Relaxed structures: Fm-3m LiI(100) on I-4 ZnIn2Se4(100)

4 cells of LiI(100) on 1 of ZnIn2Se4(100), with [001] along [010]; the film is strained by −3.3% and −4.5% in the plane and +3.0% along its normal. The learned potential PET-MAD placed the film on the substrate, for up to three pairs of terminations. DFT then relaxed up to 6 Å on each side of the interface, with the rest of the substrate held and the rest of the film rigid, and the same atoms of each slab alone.

The interface (28 I, 16 In, 28 Li, 32 Se and 8 Zn atoms), relaxed in r2SCAN+rVV10:
112
Lattice="5.7044 0 0 0 11.5475 0 0 0 57.6" pbc="T T F"
Se 1.536 7.035 6.621
Se 4.326 10.201 6.572
In 0.022 8.534 7.937
Zn 2.514 6.176 8.53
In 3.219 11.057 8.621
Se 1.354 4.264 9.496
Se 4.468 1.53 9.618
Se 4.177 7.357 9.769
Se 1.326 9.952 9.867
In 2.836 2.9 11.137
In 5.69 5.774 11.141
Zn 0.011 0.024 11.154
Se 4.202 10.03 12.368
Se 1.624 7.292 12.489
Se 1.229 1.518 12.641
Se 4.354 4.256 12.762
In 2.852 0 13.991
Zn 2.852 5.774 13.991
In 0 8.661 13.991
Se 1.35 4.256 15.22
Se 4.476 1.518 15.341
Se 4.081 7.292 15.493
Se 1.502 10.03 15.615
Zn 0 0 16.843
In 2.852 2.887 16.843
In 0 5.774 16.843
Se 4.202 10.03 18.072
Se 1.624 7.292 18.193
Se 1.229 1.518 18.345
Se 4.354 4.256 18.467
In 2.852 0 19.695
Zn 2.852 5.774 19.695
In 0 8.661 19.695
Se 1.35 4.256 20.924
Se 4.476 1.518 21.046
Se 4.081 7.292 21.198
Se 1.502 10.03 21.319
Zn 0 0 22.548
In 2.852 2.887 22.548
In 0 5.774 22.548
Se 4.202 10.03 23.776
Se 1.624 7.292 23.898
Se 1.22 1.506 24.044
Se 4.35 4.275 24.169
Zn 2.848 5.816 25.405
In 5.704 8.656 25.395
In 2.846 11.532 25.387
Se 1.52 4.155 26.616
Se 4.362 1.574 26.741
Se 4.122 7.295 26.943
Se 1.504 10.012 27.045
In 5.421 5.279 27.948
Zn 0.31 0.35 27.959
In 2.846 2.758 28.575
Se 1.123 1.453 29.827
Se 3.991 4.632 29.88
I 1.47 9.965 32.52
Li 1.452 1.317 32.643
I 4.293 1.324 32.601
I 1.492 4.272 32.595
I 4.347 7.166 32.577
Li 4.369 4.212 32.757
Li 1.495 7.126 32.929
Li 4.322 10.022 32.91
Li 1.475 10.026 35.504
Li 4.319 1.361 35.568
Li 1.487 4.222 35.577
Li 4.338 7.123 35.58
I 1.469 1.344 35.679
I 4.337 4.245 35.699
I 1.484 7.132 35.745
I 4.328 10.01 35.735
Li 1.479 1.352 38.776
I 4.331 1.352 38.776
I 1.479 4.239 38.776
Li 4.331 4.239 38.776
Li 1.479 7.125 38.776
I 4.331 7.125 38.776
I 1.479 10.012 38.776
Li 4.331 10.012 38.776
I 1.479 1.352 41.851
Li 4.331 1.352 41.851
Li 1.479 4.239 41.851
I 4.331 4.239 41.851
I 1.479 7.125 41.851
Li 4.331 7.125 41.851
Li 1.479 10.012 41.851
I 4.331 10.012 41.851
Li 1.479 1.352 44.926
I 4.331 1.352 44.926
I 1.479 4.239 44.926
Li 4.331 4.239 44.926
Li 1.479 7.125 44.926
I 4.331 7.125 44.926
I 1.479 10.012 44.926
Li 4.331 10.012 44.926
I 1.482 1.351 47.923
I 4.334 4.238 47.923
I 1.482 7.125 47.923
I 4.334 10.012 47.923
Li 4.332 1.354 48.148
Li 1.48 4.241 48.148
Li 4.332 7.128 48.148
Li 1.48 10.014 48.148
Li 1.479 1.355 50.739
Li 4.331 4.242 50.739
Li 1.479 7.128 50.739
Li 4.331 10.015 50.739
I 4.333 1.352 51.075
I 1.481 4.239 51.075
I 4.333 7.126 51.075
I 1.481 10.013 51.075

The strained slab of Fm-3m LiI(100) alone (28 I and 28 Li atoms), relaxed in r2SCAN+rVV10:
56
Lattice="5.7044 0 0 0 11.5475 0 0 0 32" pbc="T T F"
I 4.332 1.361 6.771
I 1.479 4.244 6.771
I 4.332 7.133 6.767
I 1.483 10.018 6.769
Li 1.482 1.361 7.124
Li 4.326 4.249 7.122
Li 1.475 7.133 7.123
Li 4.331 10.022 7.123
Li 4.325 1.364 9.708
Li 1.481 4.247 9.715
Li 4.328 7.14 9.704
Li 1.472 10.019 9.706
I 1.476 1.356 9.932
I 4.332 4.245 9.934
I 1.48 7.133 9.934
I 4.326 10.02 9.937
Li 1.475 1.358 12.934
I 4.327 1.358 12.934
I 1.475 4.245 12.934
Li 4.327 4.245 12.934
Li 1.475 7.131 12.934
I 4.327 7.131 12.934
I 1.475 10.018 12.934
Li 4.327 10.018 12.934
I 1.475 1.358 16.009
Li 4.327 1.358 16.009
Li 1.475 4.245 16.009
I 4.327 4.245 16.009
I 1.475 7.131 16.009
Li 4.327 7.131 16.009
Li 1.475 10.018 16.009
I 4.327 10.018 16.009
Li 1.475 1.358 19.084
I 4.327 1.358 19.084
I 1.475 4.245 19.084
Li 4.327 4.245 19.084
Li 1.475 7.131 19.084
I 4.327 7.131 19.084
I 1.475 10.018 19.084
Li 4.327 10.018 19.084
I 1.478 1.357 22.081
I 4.331 4.244 22.081
I 1.478 7.131 22.081
I 4.331 10.018 22.081
Li 4.328 1.36 22.305
Li 1.476 4.247 22.305
Li 4.328 7.134 22.305
Li 1.476 10.021 22.305
Li 1.476 1.361 24.897
Li 4.328 4.247 24.897
Li 1.476 7.134 24.897
Li 4.328 10.021 24.897
I 4.33 1.358 25.233
I 1.478 4.245 25.233
I 4.33 7.132 25.233
I 1.478 10.019 25.233
